Relaxed structures from a DFT study of these cases:
- the reaction Ru(tmm)(CO)3 → Ru(tmm)(CO)2* + CO (Ru(tmm)(CO)3 = tricarbonyl(trimethylenemethane)ruthenium) at a full inhibitor layer of methanesulfonic acid (bound by MeSO3H + OH* → CH3SO3* + H2O; 3.4 per nm²), less one molecule per cell, on amorphous SiO2 with 4.1 OH per nm²
- the reaction O-H* + Ru(tmm)(CO)3 → O-Ru(CO)3(tmm·H)* (Ru(tmm)(CO)3 = tricarbonyl(trimethylenemethane)ruthenium) at a full inhibitor layer of methanesulfonic acid (bound by MeSO3H + OH* → CH3SO3* + H2O; 3.4 per nm²), less one molecule per cell, on amorphous SiO2 with 4.1 OH per nm²
- the reaction [CH3O3S]* + Ru(tmm)(CO)3 → [CH3O3S]Ru(tmm)(CO)2* + CO (Ru(tmm)(CO)3 = tricarbonyl(trimethylenemethane)ruthenium) at a full inhibitor layer of methanesulfonic acid (bound by MeSO3H + OH* → CH3SO3* + H2O; 3.4 per nm²), less one molecule per cell, on amorphous SiO2 with 4.1 OH per nm²
- tricarbonyl(trimethylenemethane)ruthenium adsorbed on a full inhibitor layer of methanesulfonic acid (bound by MeSO3H + OH* → CH3SO3* + H2O; 3.4 per nm²), less one molecule per cell, on amorphous SiO2 with 4.1 OH per nm²
- tricarbonyl(trimethylenemethane)ruthenium adsorbed on a full inhibitor layer of methanesulfonic acid (bound by MeSO3H + OH* → CH3SO3* + H2O; 3.4 per nm²) on amorphous SiO2 with 4.1 OH per nm²
- the reaction [CH3O3S]* + Ru(tmm)(CO)3 → [CH3O3S]Ru(tmm)(CO)2* + CO (Ru(tmm)(CO)3 = tricarbonyl(trimethylenemethane)ruthenium) at a full inhibitor layer of methanesulfonic acid (bound by MeSO3H + OH* → CH3SO3* + H2O; 3.4 per nm²) on amorphous SiO2 with 4.1 OH per nm²
- the reaction Ru(tmm)(CO)3 → Ru(tmm)(CO)2* + CO (Ru(tmm)(CO)3 = tricarbonyl(trimethylenemethane)ruthenium) at a full inhibitor layer of methanesulfonic acid (bound by MeSO3H + OH* → CH3SO3* + H2O; 3.4 per nm²) on amorphous SiO2 with 4.1 OH per nm²

They can include metastable forms and reference structures, such as a clean host or a free molecule. Learned potentials proposed many of the starting structures, and made any amorphous part.

A slab (C12H28O73RuS5Si29), relaxed in r2SCAN+rVV10 with the first 34 atoms held:
148
Lattice="12.0481 0 0 -0.1842 12.0409 0 0 0 30" pbc="T T F"
H 6.495 8.504 6
H 1.397 2.37 6.221
H 5.891 4.253 6.189
H 11.44 11.547 6.236
O 0.269 11.591 6.618
O 0.771 2.226 6.933
O 8.161 3.645 7.092
H 10.633 4.226 7.212
Si 6.606 3.958 7.436
Si 6.571 8.685 7.449
Si 0.771 0.764 7.654
O 7.192 10.182 7.744
H 2.94 4.14 7.884
Si 9.444 3.98 8.027
O 5.941 2.668 8.148
O 7.549 7.546 8.092
O 5.076 8.57 8.086
O 2.237 0.405 8.21
O 6.488 5.182 8.481
O 9.145 0.083 8.704
O 11.695 0.874 8.784
O 9.067 5.368 8.81
O 3.884 10.753 8.875
O 9.703 2.679 8.951
Si 7.654 6.183 8.968
Si 7.948 10.878 9.001
Si 3.326 0.06 9.346
Si 10.2 1.178 9.301
Si 4.285 9.267 9.312
O 8.806 9.659 9.647
O 2.968 8.441 9.835
O 6.863 11.426 10.101
O 5.329 9.28 10.562
O 2.308 11.819 10.685
Si 3.014 4.297 9.329
O 3.046 5.894 9.455
O 4.475 1.159 9.658
Si 5.358 2.512 9.656
O 4.375 3.736 9.995
O 1.796 3.615 10.154
O 7.328 6.438 10.525
Si 2.866 7.02 10.566
O 6.55 2.633 10.756
O 10.324 1.098 10.907
O 1.408 6.78 11.241
Si 9.193 9.475 11.221
O 10.668 10.023 11.505
O 11.729 3.265 11.552
O 4.133 7.033 11.592
Si 1.297 3.308 11.669
O 9.024 7.957 11.739
Si 7.101 11.482 11.711
O 9.037 3.168 11.803
Si 10.453 2.356 11.934
Si 4.977 8.403 11.927
Si 7.587 2.45 11.98
Si 7.679 7.077 11.959
Si 1.998 0.288 12.136
O 7.91 0.872 12.075
O 8.169 10.358 12.095
O 1.975 1.927 12.21
O 0.296 11.847 12.308
O 6.426 7.964 12.481
O 1.679 4.579 12.643
Si 1.147 6.122 12.698
O 5.861 11.286 12.74
Si 11.413 10.643 12.798
O 3.994 9.25 12.881
O 7.955 5.921 13.052
O 2.744 11.578 13.223
O 11.658 6.158 13.251
O 0.257 9.405 13.333
O 10.76 1.82 13.422
O 6.982 2.843 13.438
O 1.894 7.171 13.7
H 5.251 5.244 13.799
O 10.345 11.275 13.878
Si 3.341 10.267 13.966
Si 1.13 8.481 14.335
Si 5.877 11.36 14.376
Si 10.211 0.724 14.468
Si 8.477 5.667 14.554
O 9.05 4.163 14.694
O 8.696 1.168 14.767
Si 7.298 1.965 14.781
C 4.85 5.261 14.811
H 3.827 5.638 14.804
Si 11.266 6.515 14.798
O 6.152 0.835 14.875
O 9.684 6.68 14.942
O 2.286 9.447 14.897
O 7.136 10.451 14.899
O 4.512 10.756 14.952
O 5.644 7.712 15.17
O 1.124 0.033 15.319
H 4.9 4.287 15.293
O 0.011 7.829 15.327
H 9.493 3.966 15.544
O 11.836 5.206 15.646
O 7.255 5.892 15.628
S 5.767 6.418 15.771
O 10.974 0.884 15.923
O 7.108 2.909 16.11
H 11.032 10.113 16.062
O 8.369 8.816 16.178
S 7.763 10.099 16.324
S 0.232 0.147 16.44
H 1.085 3.094 16.7
O 2.462 6.822 16.698
O 8.58 11.208 16.718
C 11.521 10.596 16.904
H 5.673 9.274 16.985
O 10.41 3.89 17.095
S 11.555 4.768 17.141
O 5.457 6.271 17.159
H 0.356 10.039 17.216
O 4.949 2.982 17.263
C 6.365 10.012 17.383
S 6.309 2.588 17.468
C 0.967 3.858 17.463
H 1.803 4.553 17.47
H 5.925 11.005 17.461
O 0.649 0.848 17.61
C 2.57 7.468 17.641
H 10.816 10.712 17.723
O 6.606 1.25 17.876
O 3.23 11.196 17.946
O 11.486 5.927 17.977
H 6.918 4.739 18.164
H 0.836 3.377 18.43
H 6.755 9.697 18.351
C 3.065 10.174 18.43
H 8.192 3.507 18.509
C 7.128 3.732 18.519
H -0.119 8.151 19.126
Ru 2.721 8.472 19.249
H 6.705 3.583 19.511
C 4.533 7.992 19.63
C 0.539 8.816 19.673
H 0.267 9.864 19.699
O 5.599 7.706 19.932
H 1.124 6.256 20.059
C 1.762 6.952 20.59
C 1.303 8.294 20.762
H 2.436 6.531 21.325
C 2.259 9.201 21.318
H 2.012 10.254 21.365
H 2.945 8.838 22.073

A slab (C12H28O73RuS5Si29), relaxed in r2SCAN+rVV10 with the first 34 atoms held:
148
Lattice="12.0481 0 0 -0.1842 12.0409 0 0 0 30" pbc="T T F"
H 6.495 8.504 6
H 1.397 2.37 6.221
H 5.891 4.253 6.189
H 11.44 11.547 6.236
O 0.269 11.591 6.618
O 0.771 2.226 6.933
O 8.161 3.645 7.092
H 10.633 4.226 7.212
Si 6.606 3.958 7.436
Si 6.571 8.685 7.449
Si 0.771 0.764 7.654
O 7.192 10.182 7.744
H 2.94 4.14 7.884
Si 9.444 3.98 8.027
O 5.941 2.668 8.148
O 7.549 7.546 8.092
O 5.076 8.57 8.086
O 2.237 0.405 8.21
O 6.488 5.182 8.481
O 9.145 0.083 8.704
O 11.695 0.874 8.784
O 9.067 5.368 8.81
O 3.884 10.753 8.875
O 9.703 2.679 8.951
Si 7.654 6.183 8.968
Si 7.948 10.878 9.001
Si 3.326 0.06 9.346
Si 10.2 1.178 9.301
Si 4.285 9.267 9.312
O 8.806 9.659 9.647
O 2.968 8.441 9.835
O 6.863 11.426 10.101
O 5.329 9.28 10.562
O 2.308 11.819 10.685
Si 3.014 4.298 9.329
O 3.046 5.894 9.453
O 4.475 1.159 9.658
Si 5.358 2.512 9.656
O 4.374 3.736 9.995
O 1.795 3.616 10.154
O 7.328 6.438 10.525
Si 2.866 7.02 10.565
O 6.548 2.634 10.757
O 10.324 1.099 10.907
O 1.408 6.779 11.24
Si 9.192 9.476 11.222
O 10.666 10.025 11.506
O 11.729 3.267 11.554
O 4.133 7.033 11.591
Si 1.298 3.31 11.669
O 9.023 7.958 11.74
Si 7.1 11.483 11.71
O 9.037 3.169 11.8
Si 10.453 2.357 11.933
Si 4.977 8.402 11.927
Si 7.588 2.451 11.978
Si 7.679 7.076 11.96
Si 1.997 0.289 12.135
O 7.911 0.873 12.073
O 8.165 10.357 12.096
O 1.976 1.928 12.21
O 0.296 11.847 12.305
O 6.425 7.96 12.485
O 1.682 4.58 12.643
Si 1.15 6.123 12.699
O 5.858 11.292 12.739
Si 11.414 10.643 12.798
O 3.997 9.25 12.884
O 7.96 5.919 13.053
O 2.746 11.579 13.22
O 11.664 6.16 13.254
O 0.261 9.404 13.326
O 10.756 1.818 13.42
O 6.985 2.842 13.439
O 1.898 7.175 13.698
H 5.258 5.215 13.821
O 10.348 11.271 13.881
Si 3.342 10.269 13.964
Si 1.133 8.484 14.332
Si 5.874 11.363 14.375
Si 10.211 0.721 14.466
Si 8.49 5.66 14.55
O 9.068 4.157 14.685
O 8.693 1.158 14.765
Si 7.3 1.961 14.779
C 4.862 5.229 14.836
H 3.839 5.603 14.835
Si 11.275 6.517 14.802
O 6.149 0.837 14.879
O 9.692 6.677 14.943
O 2.286 9.451 14.896
O 7.131 10.449 14.892
O 4.51 10.76 14.954
O 5.642 7.683 15.199
O 1.11 0.035 15.289
H 4.919 4.254 15.315
O 0.016 7.835 15.329
H 9.516 3.961 15.533
O 7.272 5.873 15.631
O 11.85 5.211 15.652
S 5.783 6.387 15.79
O 10.97 0.895 15.921
O 7.116 2.909 16.107
H 11.033 10.142 16.15
O 8.359 8.797 16.153
S 7.767 10.086 16.309
S 0.245 0.186 16.427
O 2.542 6.874 16.657
O 8.598 11.185 16.701
H 1.124 3.152 16.799
H 5.681 9.262 17
C 11.554 10.648 16.958
O 10.427 3.894 17.103
S 11.548 4.804 17.154
O 5.492 6.227 17.183
H 0.405 10.101 17.241
O 5.003 2.992 17.341
C 6.378 10.003 17.383
S 6.365 2.581 17.489
C 0.974 3.94 17.532
H 1.792 4.656 17.532
H 5.937 10.996 17.467
O 0.691 0.93 17.559
C 2.556 7.498 17.62
H 10.89 10.781 17.808
O 6.664 1.236 17.873
O 11.431 5.984 17.954
O 3.147 11.199 18.135
H 7.037 4.716 18.168
H 6.787 9.693 18.343
H 0.836 3.491 18.513
H 8.295 3.462 18.478
C 7.236 3.706 18.52
C 2.882 10.174 18.565
H 5.154 7.272 19.329
Ru 2.551 8.423 19.279
H 6.84 3.562 19.524
C 0.647 8.536 19.475
O 11.571 8.616 19.666
C 4.673 8.051 19.905
H 3.304 5.769 19.985
H 5.239 8.962 20.06
C 2.857 6.592 20.53
C 3.68 7.71 20.874
H 2.012 6.347 21.163
C 2.987 8.824 21.444
H 3.533 9.742 21.62
H 2.145 8.636 22.099

A slab (C12H28O73RuS5Si29), relaxed in r2SCAN+rVV10 with the first 34 atoms held:
148
Lattice="12.0481 0 0 -0.1842 12.0409 0 0 0 30" pbc="T T F"
H 6.495 8.504 6
H 1.397 2.37 6.221
H 5.891 4.253 6.189
H 11.44 11.547 6.236
O 0.269 11.591 6.618
O 0.771 2.226 6.933
O 8.161 3.645 7.092
H 10.633 4.226 7.212
Si 6.606 3.958 7.436
Si 6.571 8.685 7.449
Si 0.771 0.764 7.654
O 7.192 10.182 7.744
H 2.94 4.14 7.884
Si 9.444 3.98 8.027
O 5.941 2.668 8.148
O 7.549 7.546 8.092
O 5.076 8.57 8.086
O 2.237 0.405 8.21
O 6.488 5.182 8.481
O 9.145 0.083 8.704
O 11.695 0.874 8.784
O 9.067 5.368 8.81
O 3.884 10.753 8.875
O 9.703 2.679 8.951
Si 7.654 6.183 8.968
Si 7.948 10.878 9.001
Si 3.326 0.06 9.346
Si 10.2 1.178 9.301
Si 4.285 9.267 9.312
O 8.806 9.659 9.647
O 2.968 8.441 9.835
O 6.863 11.426 10.101
O 5.329 9.28 10.562
O 2.308 11.819 10.685
Si 3.014 4.298 9.329
O 3.041 5.894 9.457
O 4.475 1.159 9.658
Si 5.358 2.513 9.656
O 4.375 3.738 9.995
O 1.796 3.614 10.154
O 7.327 6.438 10.525
Si 2.864 7.021 10.567
O 6.549 2.634 10.757
O 10.324 1.099 10.907
O 1.407 6.781 11.247
Si 9.193 9.476 11.221
O 10.667 10.025 11.507
O 11.73 3.268 11.552
O 4.132 7.033 11.592
Si 1.299 3.309 11.669
O 9.024 7.957 11.739
Si 7.101 11.482 11.711
O 9.036 3.17 11.802
Si 10.454 2.358 11.932
Si 4.977 8.402 11.927
Si 7.587 2.451 11.98
Si 7.679 7.077 11.958
Si 1.998 0.289 12.135
O 7.91 0.873 12.075
O 8.168 10.358 12.096
O 1.976 1.928 12.211
O 0.297 11.848 12.306
O 6.426 7.964 12.482
O 1.684 4.579 12.644
Si 1.15 6.12 12.704
O 5.862 11.287 12.741
Si 11.414 10.646 12.799
O 3.994 9.25 12.881
O 7.954 5.92 13.052
O 2.748 11.579 13.22
O 11.665 6.148 13.266
O 0.259 9.406 13.33
O 10.759 1.822 13.419
O 6.983 2.843 13.439
O 1.895 7.173 13.704
H 5.251 5.255 13.791
O 10.347 11.277 13.881
Si 3.343 10.268 13.965
Si 1.131 8.484 14.334
Si 5.879 11.36 14.376
Si 10.213 0.728 14.467
Si 8.475 5.673 14.554
O 9.048 4.169 14.702
O 8.699 1.171 14.771
Si 7.299 1.966 14.782
C 4.851 5.266 14.804
H 3.826 5.637 14.799
Si 11.264 6.52 14.807
O 6.154 0.834 14.879
O 9.682 6.689 14.937
O 2.287 9.45 14.897
O 7.14 10.451 14.898
O 4.515 10.756 14.952
O 5.638 7.718 15.174
O 1.121 0.036 15.285
H 4.905 4.289 15.279
O 0.009 7.837 15.328
H 9.477 3.978 15.56
O 7.252 5.901 15.628
O 11.821 5.22 15.681
S 5.763 6.422 15.769
O 10.982 0.9 15.919
O 7.105 2.911 16.11
H 11.048 10.134 16.099
O 8.375 8.812 16.17
S 7.775 10.098 16.318
S 0.251 0.174 16.421
O 2.46 6.858 16.703
O 8.6 11.204 16.706
H 1.033 3.128 16.871
C 11.549 10.632 16.926
H 5.687 9.283 16.992
O 10.365 3.954 17.147
S 11.507 4.836 17.184
O 5.449 6.268 17.156
H 0.389 10.081 17.234
O 4.941 2.962 17.26
C 6.384 10.018 17.387
S 6.306 2.585 17.467
H 5.95 11.014 17.468
O 0.696 0.898 17.568
C 0.91 3.942 17.579
H 1.751 4.63 17.556
C 2.577 7.504 17.645
H 10.856 10.763 17.753
O 6.62 1.251 17.88
O 11.416 6.027 17.973
O 3.279 11.225 17.971
H 6.887 4.745 18.161
H 6.78 9.7 18.352
C 3.107 10.2 18.446
H 8.176 3.53 18.509
C 7.109 3.741 18.518
H 0.761 3.526 18.575
H -0.104 8.231 19.14
Ru 2.742 8.498 19.256
H 6.687 3.586 19.51
C 4.549 7.987 19.626
C 0.569 8.878 19.69
H 0.315 9.93 19.728
O 5.609 7.686 19.929
H 1.106 6.305 20.047
C 1.76 6.982 20.582
C 1.325 8.331 20.773
H 2.427 6.539 21.312
C 2.299 9.213 21.338
H 2.073 10.27 21.398
H 2.981 8.827 22.084

A slab (C5H22O70S5Si29), relaxed in r2SCAN+rVV10 with the first 34 atoms held:
131
Lattice="12.0481 0 0 -0.1842 12.0409 0 0 0 27.5" pbc="T T F"
H 6.495 8.504 6
H 1.397 2.37 6.221
H 5.891 4.253 6.189
H 11.44 11.547 6.235
O 0.269 11.591 6.618
O 0.771 2.226 6.933
O 8.161 3.645 7.092
H 10.633 4.226 7.212
Si 6.606 3.958 7.436
Si 6.571 8.685 7.449
Si 0.771 0.764 7.654
O 7.192 10.182 7.743
H 2.94 4.14 7.884
Si 9.444 3.98 8.027
O 5.941 2.668 8.148
O 7.549 7.546 8.092
O 5.076 8.57 8.086
O 2.237 0.405 8.21
O 6.488 5.182 8.481
O 9.145 0.083 8.704
O 11.695 0.874 8.784
O 9.067 5.368 8.81
O 3.884 10.753 8.875
O 9.703 2.679 8.951
Si 7.654 6.183 8.968
Si 7.948 10.878 9
Si 3.326 0.06 9.347
Si 10.2 1.178 9.301
Si 4.285 9.267 9.312
O 8.806 9.659 9.647
O 2.968 8.441 9.835
O 6.863 11.426 10.101
O 5.329 9.28 10.562
O 2.308 11.819 10.685
Si 3.018 4.302 9.328
O 3.055 5.898 9.451
O 4.476 1.16 9.66
Si 5.359 2.513 9.658
O 4.375 3.737 9.995
O 1.799 3.622 10.155
O 7.326 6.438 10.523
Si 2.86 7.02 10.566
O 6.548 2.643 10.762
O 10.325 1.097 10.908
O 1.399 6.755 11.231
Si 9.2 9.479 11.219
O 10.678 10.023 11.497
O 11.736 3.263 11.558
O 4.124 7.038 11.596
Si 1.305 3.312 11.669
O 9.025 7.961 11.736
Si 7.104 11.482 11.711
O 9.045 3.168 11.8
Si 10.459 2.353 11.935
Si 4.975 8.405 11.927
Si 7.591 2.46 11.983
Si 7.68 7.08 11.954
Si 1.998 0.29 12.135
O 7.899 0.879 12.077
O 8.183 10.368 12.094
O 1.982 1.931 12.214
O 0.292 11.86 12.305
O 6.426 7.964 12.475
O 1.689 4.577 12.653
Si 1.149 6.123 12.706
O 5.871 11.268 12.741
Si 11.42 10.644 12.792
O 3.999 9.26 12.88
O 7.96 5.919 13.042
O 2.738 11.583 13.227
O 11.679 6.121 13.306
O 0.275 9.415 13.317
O 10.764 1.821 13.428
O 7.012 2.867 13.451
H 5.221 5.389 13.704
O 1.898 7.203 13.663
O 10.34 11.267 13.866
Si 3.342 10.27 13.968
Si 1.138 8.492 14.332
Si 5.878 11.36 14.376
Si 10.212 0.711 14.461
Si 8.488 5.681 14.543
O 9.089 4.175 14.686
C 4.836 5.35 14.722
O 6.148 0.846 14.84
O 8.7 1.159 14.757
Si 7.306 1.962 14.78
H 3.817 5.735 14.766
Si 11.275 6.523 14.847
O 9.684 6.701 14.922
O 2.299 9.443 14.898
O 7.13 10.46 14.931
O 4.509 10.772 14.952
H 1.651 3.531 15.102
H 4.882 4.349 15.145
O 5.734 7.749 15.154
O 0.006 7.862 15.32
O 0.869 11.91 15.337
H 9.752 4.061 15.376
O 7.253 5.849 15.606
S 5.775 6.44 15.731
O 11.681 5.272 15.848
O 10.962 0.864 15.926
O 7.129 2.856 16.149
C 1.465 3.485 16.174
O 8.396 8.882 16.247
H 10.901 10.075 16.219
O 1.945 6.041 16.318
H 0.675 2.787 16.426
S 7.721 10.133 16.38
S 0.193 0.081 16.469
H 2.375 3.223 16.713
S 0.982 5.068 16.74
O 8.473 11.279 16.799
O 4.81 2.947 16.947
H 5.648 9.213 16.975
C 11.409 10.592 17.03
O 5.433 6.273 17.107
S 6.12 2.547 17.367
H 0.22 10.019 17.375
C 6.298 9.974 17.396
H 5.816 10.948 17.472
O 0.665 0.826 17.589
O 6.336 1.211 17.826
H 10.717 10.794 17.842
H 6.7 4.69 18.118
O 0.555 5.015 18.096
H 6.674 9.668 18.371
C 6.762 3.687 18.535
H 7.78 3.393 18.776
H 6.121 3.604 19.411

A slab (C12H28O73RuS5Si29), relaxed in r2SCAN+rVV10 with the first 34 atoms held:
148
Lattice="12.0481 0 0 -0.1842 12.0409 0 0 0 30" pbc="T T F"
H 6.495 8.504 6
H 1.397 2.37 6.221
H 5.891 4.253 6.189
H 11.44 11.547 6.235
O 0.269 11.591 6.618
O 0.771 2.226 6.933
O 8.161 3.645 7.092
H 10.633 4.226 7.212
Si 6.606 3.958 7.436
Si 6.571 8.685 7.449
Si 0.771 0.764 7.654
O 7.192 10.182 7.744
H 2.94 4.14 7.884
Si 9.444 3.98 8.027
O 5.941 2.668 8.148
O 7.549 7.546 8.092
O 5.076 8.57 8.086
O 2.237 0.405 8.21
O 6.488 5.182 8.481
O 9.145 0.083 8.704
O 11.695 0.874 8.784
O 9.067 5.368 8.81
O 3.884 10.753 8.875
O 9.703 2.679 8.951
Si 7.654 6.183 8.968
Si 7.948 10.878 9.001
Si 3.326 0.06 9.346
Si 10.2 1.178 9.301
Si 4.285 9.267 9.312
O 8.806 9.659 9.647
O 2.968 8.441 9.835
O 6.863 11.426 10.101
O 5.329 9.28 10.562
O 2.308 11.819 10.685
Si 3.032 4.299 9.332
O 3.06 5.894 9.479
Si 5.36 2.502 9.644
O 4.468 1.159 9.652
O 4.388 3.733 10.002
O 1.809 3.625 10.153
O 7.356 6.42 10.538
Si 2.865 7.029 10.577
O 6.599 2.594 10.668
O 10.341 1.116 10.905
O 1.396 6.797 11.245
Si 9.155 9.482 11.237
O 11.732 3.3 11.52
O 4.111 7.06 11.625
O 10.609 10.073 11.551
Si 1.298 3.314 11.659
Si 7.091 11.518 11.712
O 9.033 3.194 11.787
O 9.028 7.957 11.761
Si 10.452 2.392 11.906
Si 7.58 2.452 11.936
Si 4.998 8.412 11.945
Si 7.708 7.038 11.986
Si 1.984 0.294 12.128
O 7.97 0.884 12.056
O 8.098 10.334 12.101
O 1.973 1.937 12.207
O 0.27 11.886 12.279
O 6.431 7.905 12.496
O 1.675 4.59 12.647
Si 1.106 6.12 12.683
O 5.827 11.402 12.715
Si 11.366 10.722 12.819
O 4.063 9.266 12.94
O 8.019 5.883 13.08
O 11.601 6.086 13.214
O 2.712 11.553 13.201
O 6.85 2.891 13.291
O 10.768 1.906 13.408
H 5.477 5.348 13.414
O 0.213 9.487 13.372
O 1.795 7.175 13.729
O 10.341 11.386 13.92
Si 3.372 10.3 13.986
H 3.91 5.611 14.2
C 4.926 5.246 14.346
Si 1.061 8.52 14.341
Si 5.886 11.586 14.354
Si 10.189 0.85 14.479
Si 8.34 5.373 14.586
H 4.932 4.217 14.702
O 6.293 1.043 14.778
O 8.711 1.307 14.84
Si 7.424 2.351 14.779
O 8.459 3.812 14.847
Si 11.254 6.41 14.77
O 7.128 10.585 14.835
O 2.274 9.452 14.883
O 4.52 10.929 14.934
O 1.169 0.332 15.138
O 9.715 6.134 15.099
O 5.432 7.661 15.189
O 11.889 7.833 15.241
O 7.151 5.968 15.594
S 5.611 6.299 15.583
H 2.577 4.291 15.67
O 0.061 5.243 15.658
O 8.446 8.836 15.841
O 11.02 1.068 15.916
S 7.84 10.1 16.148
H 11.283 10.371 16.2
S 0.371 0.476 16.319
O 6.753 2.899 16.277
O 4.356 2.398 16.497
O 8.699 11.144 16.636
H 1.711 3.123 16.732
C 2.154 4.114 16.656
S 0.949 5.331 16.938
O 5.108 5.892 16.864
H 5.839 9.128 16.87
C 11.821 10.938 16.958
S 5.624 2.228 17.147
H 9.532 3.215 17.105
O 1.521 6.625 17.112
H 0.712 10.457 17.227
C 6.504 9.889 17.27
O 0.857 1.297 17.391
H 2.923 4.265 17.41
H 6.009 10.85 17.391
O 6.021 0.927 17.601
H 8.127 4.167 17.798
H 11.184 11.077 17.827
C 9.106 3.738 17.955
O 0.084 4.848 18.038
H 5.567 4.325 18.244
H 6.945 9.571 18.212
Ru 10.246 5.814 18.345
C 8.565 6.6 18.355
O 7.533 7.085 18.428
H 11.285 2.327 18.526
C 10.992 7.527 18.475
C 5.666 3.289 18.562
O 11.408 8.574 18.648
H 6.594 3.102 19.098
H 4.82 2.983 19.177
C 9.664 3.587 19.188
C 10.816 2.679 19.44
H 10.429 1.811 19.987
H 11.571 3.145 20.077
C 9.974 5.668 20.314
C 9.189 4.354 20.402
H 8.127 4.615 20.354
O 10.321 6.38 21.198
H 9.397 3.846 21.345

A slab (C5H22O70S5Si29), relaxed in r2SCAN+rVV10 with the first 34 atoms held:
131
Lattice="12.0481 0 0 -0.1842 12.0409 0 0 0 27.5" pbc="T T F"
H 6.495 8.504 6
H 1.397 2.37 6.221
H 5.891 4.253 6.189
H 11.44 11.547 6.235
O 0.269 11.591 6.618
O 0.771 2.226 6.933
O 8.161 3.645 7.092
H 10.633 4.226 7.212
Si 6.606 3.958 7.436
Si 6.571 8.685 7.449
Si 0.771 0.764 7.654
O 7.192 10.182 7.743
H 2.94 4.14 7.884
Si 9.444 3.98 8.027
O 5.941 2.668 8.148
O 7.549 7.546 8.092
O 5.076 8.57 8.086
O 2.237 0.405 8.21
O 6.488 5.182 8.481
O 9.145 0.083 8.704
O 11.695 0.874 8.784
O 9.067 5.368 8.81
O 3.884 10.753 8.875
O 9.703 2.679 8.951
Si 7.654 6.183 8.968
Si 7.948 10.878 9
Si 3.326 0.06 9.347
Si 10.2 1.178 9.301
Si 4.285 9.267 9.312
O 8.806 9.659 9.647
O 2.968 8.441 9.835
O 6.863 11.426 10.101
O 5.329 9.28 10.562
O 2.308 11.819 10.685
Si 3.001 4.303 9.337
O 2.987 5.896 9.504
O 4.469 1.166 9.662
Si 5.355 2.52 9.659
O 4.374 3.75 9.987
O 1.793 3.599 10.161
O 7.322 6.453 10.52
Si 2.846 7.037 10.609
O 6.534 2.639 10.778
O 10.355 1.108 10.901
Si 9.221 9.471 11.206
O 1.418 6.811 11.358
O 10.714 9.999 11.439
O 11.742 3.292 11.593
O 4.137 7.048 11.608
Si 1.312 3.322 11.686
O 9.041 7.957 11.725
Si 7.134 11.479 11.709
O 9.047 3.174 11.772
Si 10.463 2.366 11.928
Si 4.985 8.415 11.931
O 7.952 0.872 12.032
Si 7.607 2.444 11.972
Si 7.683 7.098 11.951
Si 2.019 0.301 12.136
O 8.216 10.368 12.087
O 1.984 1.933 12.217
O 0.331 11.833 12.34
O 6.444 8.005 12.475
O 1.744 4.575 12.662
Si 11.46 10.585 12.743
Si 1.205 6.11 12.816
O 5.922 11.296 12.775
O 4 9.286 12.867
O 7.946 5.951 13.046
O 0.338 9.351 13.228
O 2.768 11.639 13.26
O 10.751 1.777 13.396
O 7.043 2.78 13.461
O 11.762 6.065 13.472
O 1.967 7.17 13.807
O 10.383 11.183 13.821
H 5.345 5.007 13.862
Si 3.377 10.303 13.962
Si 1.17 8.514 14.338
Si 10.263 0.624 14.41
Si 5.946 11.334 14.414
O 9.195 4.239 14.537
Si 8.548 5.706 14.52
O 8.747 1.033 14.756
Si 7.39 1.902 14.793
C 4.95 5.061 14.876
H 3.911 5.386 14.853
O 9.693 6.789 14.898
O 2.288 9.531 14.889
O 7.185 10.399 14.928
O 6.223 0.798 14.963
Si 11.281 6.589 14.956
O 4.555 10.754 14.957
O 5.624 7.561 15.119
H 9.685 3.878 15.302
O 0.042 7.941 15.348
H 5.049 4.113 15.4
O 7.33 5.833 15.625
O 11.237 0.693 15.745
S 5.825 6.303 15.772
O 7.282 2.923 16.07
O 11.671 5.44 16.081
O 8.179 8.64 16.271
S 7.832 10.018 16.347
O 0.686 2.423 16.548
O 10.285 2.814 16.474
O 8.851 10.985 16.62
S 11.404 1.932 16.707
H 2.218 6.166 16.855
H 1.963 4.386 17.05
H 5.681 9.562 17.141
O 5.525 6.186 17.166
C 1.801 5.374 17.475
C 6.484 10.224 17.46
H 6.188 11.272 17.483
S 6.944 2.585 17.599
S 0.064 5.632 17.62
O 5.531 2.722 17.76
O 7.577 1.341 17.93
O 11.837 6.976 18.012
H 8.836 3.872 18.117
H 7.313 4.847 18.067
H 10.185 0.726 18.275
C 11.179 1.17 18.266
H 11.955 0.419 18.394
C 7.781 3.916 18.38
O 11.527 4.555 18.353
H 6.863 9.924 18.436
H 2.214 5.435 18.48
H 11.274 1.965 19.004
H 7.643 3.763 19.45
